Relaxed structures from a DFT study of a Ga dangling bond (backed by two As and one O) near the interface of Al2O3 on cation-terminated In0.5Ga0.5As(001)

They can include metastable forms and reference structures, such as a clean host or a free molecule. Learned potentials proposed many of the starting structures, and made any amorphous part.

A reaction's end (Al58As48ClGa28H2In28O98, net moment 1 μB), relaxed in r2SCAN:
263
Lattice="11.849 0 0 0 11.7451 0 0.4268 0.5867 31.418" pbc="T T T"
Ga 9.143 3.115 0.111
O 7.87 10.622 0.136
In 11.355 6.654 0.332
In 0.109 11.513 0.301
In 6.06 0.144 0.378
Ga 2.526 3.496 0.737
Ga 2.914 9.183 0.874
Ga 8.81 9.202 0.885
As 7.606 1.84 1.649
As 4.256 4.972 1.634
As 10.209 4.733 1.697
As 7.364 7.468 1.791
As 1.451 1.571 1.861
As 1.488 7.526 1.862
As 4.416 10.67 2.002
As 10.334 10.627 2.106
In 5.847 3.356 3.018
In 11.783 3.233 3.214
Ga 8.872 0.429 3.295
Ga 2.939 6.13 3.334
Ga 8.788 6.119 3.254
In 5.942 9.02 3.345
Ga 2.953 0.349 3.382
In 0.06 9.069 3.452
As 4.394 1.85 4.682
As 1.565 4.645 4.738
As 7.453 4.646 4.703
As 10.214 7.561 4.743
As 7.553 10.584 4.714
As 10.22 1.842 4.783
As 4.264 7.643 4.789
As 1.655 10.578 4.841
In 5.938 0.312 6.16
In 11.843 0.331 6.204
Ga 2.991 3.232 6.184
Ga 8.836 3.256 6.225
In 11.842 6.135 6.217
In 5.92 6.164 6.186
Ga 8.901 9.104 6.18
Ga 2.984 9.111 6.292
As 7.531 7.643 7.649
As 10.267 10.564 7.65
As 1.632 1.774 7.662
As 7.522 1.752 7.684
As 4.34 4.692 7.663
As 10.239 4.685 7.686
As 1.597 7.618 7.684
As 4.372 10.596 7.685
Ga 2.992 0.306 9.127
Ga 8.917 0.284 9.12
In 5.947 3.246 9.142
In 11.872 3.228 9.135
Ga 2.988 6.158 9.115
Ga 8.906 6.185 9.116
In 5.955 9.111 9.141
In 11.854 9.105 9.133
As 10.296 1.734 10.598
As 4.36 1.767 10.596
As 1.618 4.725 10.584
As 7.566 4.724 10.592
As 4.372 7.595 10.585
As 10.288 7.61 10.603
As 1.615 10.579 10.576
As 7.574 10.56 10.599
In 6.016 0.336 12.045
Ga 2.992 3.259 12.012
Ga 8.957 3.257 12.024
Ga 2.971 9.066 11.98
Ga 8.926 9.069 12.05
In 11.896 0.281 12.096
In 6.003 6.183 12.099
In 11.902 6.174 12.104
As 4.371 10.526 13.361
As 1.629 1.844 13.493
As 7.609 1.839 13.503
As 4.382 4.679 13.498
As 10.286 10.505 13.517
As 10.336 4.661 13.56
As 7.629 7.614 13.594
As 1.643 7.671 13.561
Ga 3.059 0.3 14.743
Ga 8.982 0.329 14.898
Ga 3.037 6.152 14.936
In 5.973 9.177 14.9
In 5.951 3.226 15.01
In 11.925 3.249 15.113
Ga 9.002 6.089 15.07
In 11.794 9.02 15.075
As 1.608 10.723 16.204
As 4.506 1.479 16.318
As 7.468 10.785 16.309
As 4.5 7.586 16.372
As 10.381 1.604 16.497
As 7.636 4.563 16.526
As 1.773 4.734 16.49
As 10.382 7.452 16.683
Ga 2.916 9.082 17.392
Ga 8.779 9.138 17.492
Ga 3.097 2.932 17.605
In 6.429 6.483 17.778
In 0.449 0.508 18.013
Ga 8.902 2.858 17.989
O 1.556 8.022 18.145
In 6.123 0.417 18.267
In 0.507 6.216 18.299
O 7.398 8.195 18.382
O 1.661 2.137 18.568
O 7.911 1.505 18.903
O 4.38 3.35 18.913
H 9.666 3.758 18.998
O 2.856 10.043 19.077
O 8.797 10.182 19.121
O 3.439 6.047 19.49
O 4.377 0.718 19.569
Al 1.406 9.005 19.582
O 0.801 4.641 19.746
O 5.772 10.268 19.677
Al 4.642 4.855 19.758
O 6.13 5.85 19.772
Al 7.267 9.323 19.757
O 11.552 9.344 19.826
O 11.731 11.766 19.949
Al 1.215 2.971 20.053
Al 10.255 10.652 20.117
Al 4.091 10.804 20.128
Al 4.439 2.265 20.541
O 11.857 6.972 20.459
Al 8.1 1.477 20.719
O 11.532 2.51 20.794
O 6.352 2.204 20.862
O 2.328 8.338 20.941
Al 3.178 6.839 20.974
O 9.658 0.497 21.104
O 2.668 2.947 21.07
Al 0.552 5.528 21.229
O 7.272 8.224 21.185
O 4.836 4.031 21.338
Al 6.274 6.728 21.34
Al 11.078 8.353 21.327
O 9.663 9.558 21.413
O 8.649 3.102 21.469
Al 11.497 0.858 21.623
O 3.262 10.628 21.789
Al 10.375 3.297 21.922
Al 6.788 3.693 21.863
O 7.426 11.921 21.88
O 2.211 5.681 21.973
O 4.631 6.961 21.968
O 4.385 1.213 22.126
O 11.061 4.914 22.213
O 7.023 5.44 22.313
O 1.326 0.929 22.361
Al 3.149 4.093 22.413
O 9.98 7.394 22.462
Al 8.571 8.554 22.481
O 0.405 9.059 22.516
Al 2.222 9.262 22.468
Al 6.069 1.101 22.552
Al 9.052 11.482 22.789
Al 2.958 12.129 22.777
O 10.934 11.448 23.036
O 11.093 2.313 23.221
O 6.608 2.705 23.316
Al 10.396 6.031 23.471
O 1.687 3.753 23.595
O 4.238 4.78 23.648
O 2.944 8.107 23.632
O 8.617 9.954 23.664
Al 1.136 2.06 23.771
Al 3.87 6.573 23.771
O 7.684 7.66 23.808
Al 11.874 10.223 23.819
O 8.904 1.163 23.932
Al 7.432 5.948 23.984
O 1.851 10.33 24.074
O 9.076 5.13 24.184
O 6.239 0.462 24.306
O 2.888 1.304 24.311
O 11.852 6.349 24.445
Al 7.393 1.783 24.57
Al 1.281 5.092 24.742
O 5.317 6.786 24.747
Al 10.405 1.646 24.859
Al 8.245 8.908 25.082
Al 2.472 8.987 25.103
O 12.183 1.424 25.205
Al 5.128 4.742 25.199
O 6.909 4.799 25.211
O 11.096 9.536 25.241
O 2.727 5.922 25.264
O 6.421 9.504 25.343
O 9.553 7.527 25.53
Al 8.646 4.115 25.668
Al 11.489 7.754 25.705
Al 6.144 11.192 25.749
Al 3.82 1.472 25.817
O 10.339 3.317 25.763
O 4.721 3.069 25.861
Al 5.45 8.142 25.89
O 7.903 2.508 26.047
O 1.322 8.304 26.223
O 3.794 8.755 26.222
O 9.846 12.211 26.237
O 1.131 4.285 26.323
O 4.637 11.747 26.434
O 8.657 9.664 26.679
Al 10.351 10.479 26.698
Al 0.842 1.029 26.811
O 4.645 5.364 26.911
Al 2.73 5.09 27.034
O 2.501 1.48 27.056
Al 11.506 3.649 27.085
Al 9.456 6.644 27.052
O 11.221 6.578 27.072
O 6.631 7.482 27.081
O 12.168 11.169 27.075
O 7.039 11.978 27.099
O 8.858 5.009 27.205
Al 8.539 1.205 27.299
Al 5.026 3.636 27.64
Al 2.666 8.087 27.608
O 11.703 2.064 27.889
O 1.991 6.428 27.999
Al 7.658 8.834 28.018
Al 5.693 6.321 28.14
O 5.071 1.994 28.216
O 3.275 3.764 28.18
O 10.864 9.453 28.23
Al 5.52 11.974 28.265
O 9.009 2.593 28.449
O 6.422 4.571 28.418
O 4.221 7.554 28.414
O 6.053 9.741 28.42
Al 12.176 6.216 28.481
O 8.911 7.457 28.45
Al 3.29 1.924 28.622
Al 8.174 4.147 28.646
Al 0.409 10.415 28.633
O 11.823 4.491 28.696
O 2.006 9.531 28.705
O 9.294 11.99 28.777
O 3.797 11.894 29.095
Al 10.557 1.446 29.168
Al 5.227 8.565 29.445
Al 10.006 8.473 29.465
O 8.438 9.49 29.513
O 6.245 7.119 29.733
O 11.483 7.203 29.709
O 11.779 11.78 29.735
O 1.876 2.139 29.841
Al 3.058 10.508 29.771
Al 8.13 11.158 29.799
O 6.589 12.037 29.763
Al 0.646 3.522 30.036
O 8.574 4.662 30.291
O 10.962 2.63 30.574
O 4.199 9.399 30.595
H 2.327 2.048 30.699
Cl 4.646 2.803 31.021
O 1.52 4.578 31.104
O 10.392 8.818 31.209
O 2.153 10.828 31.254
In 7.041 6.06 31.369

A reaction's end (Al58As48ClGa28H2In28O98, net moment 1 μB), relaxed in r2SCAN:
263
Lattice="11.849 0 0 0 11.7451 0 0.4268 0.5867 31.418" pbc="T T T"
In 0.436 0.121 0.011
Ga 9.154 3.093 0.091
O 7.952 10.621 0.092
In 11.381 6.617 0.299
In 6.176 0.023 0.45
H 3.366 1.793 0.705
Ga 2.253 3.832 0.84
Ga 2.919 9.186 0.875
Ga 8.989 9.294 0.88
As 4.275 5.017 1.565
As 7.643 1.83 1.656
As 10.212 4.731 1.698
As 7.488 7.559 1.778
As 1.577 1.671 1.892
As 1.487 7.537 1.86
As 10.552 10.84 1.894
As 4.434 10.649 2.031
In 5.885 3.381 2.979
Ga 8.992 0.41 3.227
In 11.801 3.296 3.266
Ga 2.971 6.173 3.312
Ga 8.835 6.155 3.256
In 0.051 9.182 3.348
Ga 3.037 0.38 3.441
In 5.999 9.018 3.356
As 4.471 1.896 4.7
As 1.623 4.69 4.749
As 7.484 4.672 4.683
As 10.274 7.627 4.703
As 7.628 10.608 4.677
As 10.264 1.838 4.78
As 4.312 7.647 4.787
As 1.684 10.591 4.819
In 6.02 0.328 6.146
In 11.893 0.341 6.209
Ga 3.034 3.256 6.195
Ga 8.876 3.278 6.204
In 5.96 6.169 6.193
In 11.883 6.199 6.197
Ga 8.943 9.124 6.164
Ga 3.023 9.132 6.274
As 7.57 7.665 7.638
As 10.302 10.581 7.647
As 1.671 1.794 7.662
As 7.573 1.778 7.682
As 4.377 4.711 7.676
As 10.279 4.722 7.655
As 1.64 7.65 7.685
As 4.418 10.622 7.659
Ga 3.032 0.319 9.119
Ga 8.955 0.301 9.121
In 5.982 3.253 9.146
In 11.896 3.253 9.12
Ga 3.017 6.177 9.119
Ga 8.938 6.201 9.106
In 5.985 9.127 9.129
In 11.883 9.122 9.136
As 4.389 1.777 10.598
As 10.328 1.755 10.594
As 1.641 4.74 10.581
As 7.598 4.739 10.587
As 4.402 7.615 10.583
As 10.315 7.622 10.602
As 1.648 10.596 10.571
As 7.601 10.575 10.592
In 6.038 0.339 12.048
Ga 3.01 3.267 12.012
Ga 8.978 3.267 12.026
Ga 2.991 9.077 11.981
Ga 8.944 9.079 12.048
In 11.92 0.293 12.093
In 6.025 6.191 12.097
In 11.92 6.181 12.107
As 4.387 10.533 13.365
As 7.625 1.846 13.504
As 1.646 1.854 13.497
As 4.398 4.689 13.497
As 10.304 10.517 13.513
As 10.351 4.669 13.564
As 7.644 7.623 13.595
As 1.659 7.68 13.561
Ga 3.068 0.302 14.748
Ga 8.991 0.331 14.902
Ga 3.047 6.156 14.941
In 5.981 9.175 14.908
In 5.96 3.228 15.012
In 11.93 3.249 15.121
Ga 9.011 6.095 15.074
In 11.801 9.024 15.076
As 1.612 10.727 16.208
As 4.508 1.486 16.323
As 7.471 10.79 16.313
As 4.501 7.59 16.382
As 10.38 1.606 16.506
As 7.642 4.565 16.528
As 1.777 4.738 16.494
As 10.385 7.458 16.686
Ga 2.907 9.082 17.405
Ga 8.773 9.136 17.498
Ga 3.088 2.929 17.612
In 6.423 6.473 17.788
In 0.441 0.499 18.024
Ga 8.891 2.852 18
O 1.542 8.023 18.15
In 6.107 0.413 18.276
In 0.504 6.211 18.308
O 7.39 8.188 18.385
O 1.647 2.136 18.569
O 7.89 1.506 18.911
O 4.366 3.343 18.923
H 9.649 3.752 19.012
O 2.832 10.043 19.088
O 8.778 10.179 19.127
O 3.412 6.036 19.5
O 4.357 0.71 19.579
Al 1.384 9.001 19.591
O 5.753 10.262 19.674
O 0.777 4.635 19.753
Al 4.619 4.848 19.769
O 6.107 5.843 19.779
Al 7.249 9.316 19.761
O 11.529 9.338 19.831
O 11.71 11.761 19.956
Al 1.194 2.965 20.056
Al 10.233 10.649 20.125
Al 4.072 10.798 20.139
O 11.835 6.965 20.465
Al 4.416 2.255 20.552
Al 8.069 1.47 20.73
O 11.508 2.504 20.79
O 6.323 2.195 20.873
O 2.309 8.328 20.946
Al 3.152 6.826 20.986
O 9.63 0.491 21.108
O 2.645 2.936 21.073
Al 0.521 5.519 21.239
O 7.245 8.216 21.187
Al 6.25 6.718 21.35
Al 11.051 8.346 21.333
O 4.808 4.024 21.351
O 9.637 9.555 21.42
O 8.618 3.095 21.478
Al 11.472 0.856 21.634
O 3.244 10.616 21.8
Al 10.347 3.288 21.919
Al 6.758 3.682 21.882
O 7.395 11.908 21.885
O 2.183 5.668 21.984
O 4.605 6.94 21.98
O 4.355 1.201 22.142
O 11.024 4.905 22.218
O 6.986 5.43 22.329
O 1.305 0.918 22.368
Al 3.123 4.079 22.42
O 9.948 7.388 22.463
Al 8.541 8.547 22.488
O 0.385 9.049 22.517
Al 2.203 9.248 22.474
Al 6.038 1.081 22.57
Al 9.026 11.468 22.788
Al 2.932 12.112 22.797
O 10.909 11.436 23.038
O 11.067 2.295 23.21
O 6.572 2.686 23.33
Al 10.35 6.022 23.476
O 1.658 3.741 23.593
O 2.925 8.092 23.637
O 4.21 4.751 23.672
O 8.585 9.948 23.669
Al 1.109 2.049 23.776
Al 3.848 6.553 23.789
O 7.647 7.658 23.813
Al 11.85 10.211 23.821
O 8.876 1.157 23.918
Al 7.366 5.95 24.008
O 1.831 10.316 24.077
O 9.024 5.135 24.194
O 2.855 1.287 24.334
O 6.215 12.184 24.33
O 11.818 6.34 24.437
Al 7.369 1.761 24.575
Al 1.249 5.087 24.732
O 5.305 6.772 24.751
Al 10.373 1.634 24.852
Al 8.211 8.904 25.087
Al 2.445 8.968 25.108
O 12.149 1.415 25.202
Al 5.093 4.69 25.225
O 6.866 4.77 25.221
O 11.061 9.516 25.229
O 2.695 5.917 25.263
O 6.386 9.502 25.369
O 9.516 7.518 25.534
O 10.301 3.314 25.742
Al 8.605 4.101 25.666
Al 11.455 7.74 25.703
Al 6.107 11.19 25.794
Al 3.754 1.455 25.859
O 4.674 3.034 25.921
Al 5.428 8.126 25.902
O 7.876 2.489 26.049
O 1.29 8.287 26.221
O 3.767 8.732 26.23
O 9.803 12.192 26.217
O 1.102 4.27 26.307
O 4.605 11.762 26.482
O 8.625 9.654 26.686
Al 10.321 10.464 26.689
Al 0.793 1.011 26.812
O 4.6 5.338 26.922
Al 2.682 5.077 27.037
Al 9.423 6.619 27.046
O 12.144 11.137 27.039
O 2.443 1.474 27.095
Al 11.473 3.634 27.065
O 11.188 6.545 27.054
O 6.61 7.444 27.079
O 6.989 11.994 27.148
O 8.809 4.989 27.21
Al 8.511 1.196 27.302
Al 2.641 8.065 27.611
Al 4.94 3.622 27.692
O 11.617 2.04 27.842
O 1.956 6.418 27.998
Al 7.643 8.799 28.025
Al 5.664 6.295 28.144
O 3.194 3.779 28.228
O 10.848 9.424 28.208
Al 5.465 12.022 28.316
O 4.975 2.022 28.365
O 4.201 7.525 28.424
O 6.055 9.687 28.431
O 8.944 2.574 28.474
O 6.367 4.546 28.45
Al 12.14 6.185 28.465
O 8.893 7.427 28.454
Al 0.391 10.392 28.605
Al 3.14 1.915 28.724
Al 8.128 4.133 28.655
O 11.8 4.462 28.671
O 1.985 9.496 28.702
O 9.28 11.966 28.748
O 3.752 11.863 29.107
Al 10.54 1.419 29.16
Al 5.22 8.531 29.452
Al 10.003 8.452 29.456
O 8.437 9.458 29.513
O 6.236 7.086 29.738
O 11.447 7.167 29.691
O 11.769 11.766 29.678
Al 3.052 10.456 29.764
Al 8.119 11.127 29.762
O 6.566 11.993 29.803
O 1.808 2.145 29.935
Al 0.676 3.506 30.004
O 8.552 4.663 30.3
O 10.955 2.622 30.561
O 4.194 9.36 30.604
O 1.356 4.741 31.076
Cl 4.739 2.623 31.16
O 10.44 8.809 31.187
O 2.175 10.822 31.247
In 7.141 6.135 31.372

A reaction's end (Al58As48ClGa28H2In28O98, net moment 1 μB), relaxed in r2SCAN:
263
Lattice="11.849 0 0 0 11.7451 0 0.4268 0.5867 31.418" pbc="T T T"
In 0.491 0.134 0.018
In 6.551 5.619 0.013
Ga 9.111 3.116 0.12
O 7.858 10.605 0.134
H 4.774 1.437 0.293
In 11.416 6.601 0.291
In 6.071 0.076 0.42
Ga 2.516 3.592 0.64
Ga 2.917 9.155 0.868
Ga 8.969 9.295 0.851
As 7.677 1.789 1.677
As 10.256 4.711 1.689
As 4.378 4.924 1.694
As 7.543 7.463 1.77
As 1.641 1.66 1.879
As 1.533 7.481 1.857
As 10.565 10.803 1.876
As 4.441 10.564 2.052
In 5.947 3.269 3.084
Ga 9.044 0.379 3.238
In 11.86 3.222 3.202
Ga 8.896 6.078 3.273
Ga 3.064 6.189 3.346
In 6.015 8.935 3.337
In 0.078 9.141 3.327
Ga 3.045 0.328 3.41
As 7.655 10.547 4.64
As 4.473 1.811 4.727
As 1.671 4.649 4.693
As 7.526 4.638 4.72
As 10.304 7.59 4.696
As 10.301 1.829 4.777
As 4.351 7.639 4.848
As 1.688 10.562 4.816
In 6.051 0.257 6.143
In 11.908 0.317 6.207
Ga 3.051 3.224 6.184
Ga 8.919 3.243 6.222
In 5.995 6.132 6.225
In 0.084 6.151 6.165
Ga 8.968 9.088 6.156
Ga 3.029 9.133 6.293
As 7.599 7.645 7.648
As 10.316 10.554 7.642
As 7.594 1.736 7.672
As 1.687 1.77 7.66
As 4.39 4.673 7.676
As 10.322 4.7 7.652
As 1.656 7.62 7.678
As 4.437 10.597 7.679
Ga 3.05 0.306 9.124
Ga 8.971 0.271 9.122
In 6.001 3.214 9.138
In 11.92 3.227 9.127
Ga 3.034 6.152 9.118
Ga 8.974 6.179 9.104
In 6.003 9.096 9.141
In 11.898 9.093 9.129
As 10.34 1.733 10.594
As 4.404 1.76 10.605
As 1.657 4.721 10.585
As 7.615 4.715 10.57
As 4.413 7.588 10.587
As 10.332 7.603 10.607
As 1.659 10.575 10.563
As 7.613 10.555 10.598
Ga 8.989 3.25 12.022
Ga 3.026 3.254 12.017
Ga 3.001 9.06 11.979
In 6.05 0.321 12.054
In 11.933 0.272 12.091
In 6.043 6.163 12.091
In 11.936 6.162 12.111
Ga 8.957 9.061 12.051
As 4.393 10.519 13.366
As 1.653 1.841 13.495
As 7.633 1.836 13.504
As 4.411 4.676 13.501
As 10.313 10.503 13.513
As 10.357 4.655 13.562
As 7.651 7.606 13.591
As 1.668 7.67 13.563
Ga 3.075 0.292 14.747
Ga 8.996 0.318 14.898
Ga 3.056 6.146 14.941
In 5.987 9.159 14.906
In 5.969 3.215 15.018
In 11.935 3.236 15.12
Ga 9.018 6.085 15.073
In 11.808 9.013 15.079
As 1.615 10.723 16.207
As 4.505 1.481 16.328
As 7.468 10.786 16.306
As 4.504 7.581 16.385
As 10.378 1.596 16.504
As 7.649 4.56 16.531
As 1.777 4.733 16.49
As 10.384 7.453 16.687
Ga 2.91 9.077 17.403
Ga 8.77 9.137 17.496
Ga 3.083 2.928 17.615
In 6.43 6.468 17.79
In 0.44 0.496 18.022
Ga 8.892 2.844 18.002
O 1.538 8.025 18.144
In 6.102 0.412 18.277
In 0.505 6.211 18.305
O 7.391 8.188 18.385
O 1.637 2.139 18.57
O 7.878 1.509 18.915
O 4.36 3.349 18.922
H 9.657 3.737 19.013
O 2.832 10.045 19.082
O 8.77 10.189 19.118
O 3.396 6.039 19.495
O 4.353 0.718 19.582
Al 1.376 9.008 19.582
O 5.749 10.269 19.668
O 0.759 4.639 19.752
Al 4.607 4.855 19.768
O 6.097 5.849 19.78
Al 7.245 9.321 19.757
O 11.522 9.349 19.822
O 11.697 11.773 19.955
Al 1.181 2.969 20.057
Al 10.222 10.659 20.122
Al 4.066 10.805 20.137
O 11.821 6.972 20.458
Al 4.408 2.263 20.557
Al 8.056 1.483 20.734
O 11.498 2.514 20.801
O 6.313 2.21 20.88
O 2.295 8.336 20.938
Al 3.135 6.832 20.98
O 9.617 0.504 21.108
O 2.634 2.943 21.068
Al 0.5 5.526 21.236
O 7.232 8.226 21.187
Al 6.237 6.729 21.349
Al 11.04 8.354 21.325
O 4.794 4.034 21.351
O 9.626 9.557 21.407
O 8.606 3.108 21.483
Al 11.461 0.863 21.633
O 3.231 10.629 21.792
Al 10.334 3.297 21.928
Al 6.75 3.698 21.888
O 7.385 11.928 21.896
O 2.163 5.676 21.977
O 4.589 6.949 21.969
O 4.344 1.213 22.149
O 11.005 4.918 22.221
O 6.972 5.446 22.337
O 1.29 0.931 22.37
Al 3.106 4.089 22.415
O 9.935 7.399 22.456
Al 8.533 8.562 22.484
O 0.372 9.061 22.511
Al 2.19 9.261 22.463
Al 6.027 1.099 22.582
Al 9.014 11.495 22.798
Al 2.917 12.121 22.799
O 10.897 11.448 23.03
O 11.049 2.314 23.227
O 6.563 2.705 23.34
Al 10.325 6.037 23.476
O 1.643 3.75 23.586
O 2.918 8.109 23.624
O 4.196 4.766 23.662
O 8.584 9.966 23.664
Al 1.092 2.058 23.782
Al 3.839 6.568 23.783
O 7.648 7.68 23.815
Al 11.838 10.225 23.814
O 8.863 1.173 23.939
Al 7.336 5.979 24.021
O 1.82 10.332 24.065
O 9.003 5.163 24.217
O 6.204 0.459 24.336
O 2.837 1.29 24.339
O 11.795 6.363 24.43
Al 7.355 1.782 24.594
Al 1.221 5.106 24.711
O 5.313 6.797 24.722
Al 10.351 1.666 24.878
Al 8.213 8.925 25.086
Al 2.438 8.984 25.093
O 12.128 1.436 25.213
Al 5.083 4.67 25.201
O 6.85 4.786 25.23
O 2.667 5.94 25.234
O 11.05 9.541 25.229
O 6.392 9.517 25.366
O 9.507 7.544 25.544
Al 8.584 4.131 25.696
Al 11.442 7.762 25.699
O 10.278 3.342 25.766
Al 6.107 11.201 25.793
Al 3.743 1.446 25.864
O 4.668 3.027 25.883
Al 5.429 8.141 25.887
O 7.861 2.514 26.068
O 1.281 8.309 26.209
O 3.763 8.741 26.212
O 1.067 4.3 26.29
O 9.786 12.226 26.252
O 4.592 11.742 26.476
O 8.625 9.678 26.688
Al 10.316 10.492 26.693
Al 0.769 1.032 26.823
O 4.572 5.348 26.877
Al 2.658 5.096 26.996
O 2.427 1.457 27.095
Al 11.459 3.659 27.079
Al 9.413 6.642 27.055
O 11.178 6.568 27.056
O 6.604 7.455 27.076
O 12.124 11.158 27.05
O 6.984 12.009 27.143
O 8.792 5.018 27.248
Al 8.49 1.239 27.341
Al 2.632 8.083 27.59
Al 4.911 3.628 27.653
O 11.59 2.062 27.853
O 1.953 6.437 27.974
Al 7.649 8.827 28.023
O 3.154 3.776 28.145
Al 5.635 6.298 28.106
O 10.844 9.444 28.218
O 4.948 2.014 28.284
Al 5.451 12.033 28.299
O 6.336 4.574 28.393
O 4.193 7.531 28.398
O 6.057 9.684 28.425
O 8.886 2.634 28.53
Al 12.144 6.204 28.454
O 8.885 7.45 28.465
Al 12.236 10.413 28.615
Al 3.129 1.932 28.713
Al 8.068 4.187 28.703
O 11.805 4.487 28.685
O 1.984 9.515 28.69
O 9.263 12.021 28.799
O 3.749 11.883 29.13
Al 10.55 1.442 29.198
Al 5.206 8.534 29.428
Al 10.005 8.468 29.461
O 8.443 9.488 29.518
O 6.196 7.07 29.742
O 11.456 7.177 29.69
O 11.77 11.785 29.701
Al 3.053 10.463 29.763
Al 8.098 11.152 29.788
O 6.547 12 29.774
O 1.788 2.153 29.914
Al 0.69 3.542 30.03
O 8.34 4.715 30.432
O 10.93 2.681 30.57
O 4.192 9.352 30.59
Cl 4.637 3.452 30.698
O 1.46 4.71 31.105
O 10.444 8.803 31.191
O 2.168 10.791 31.25
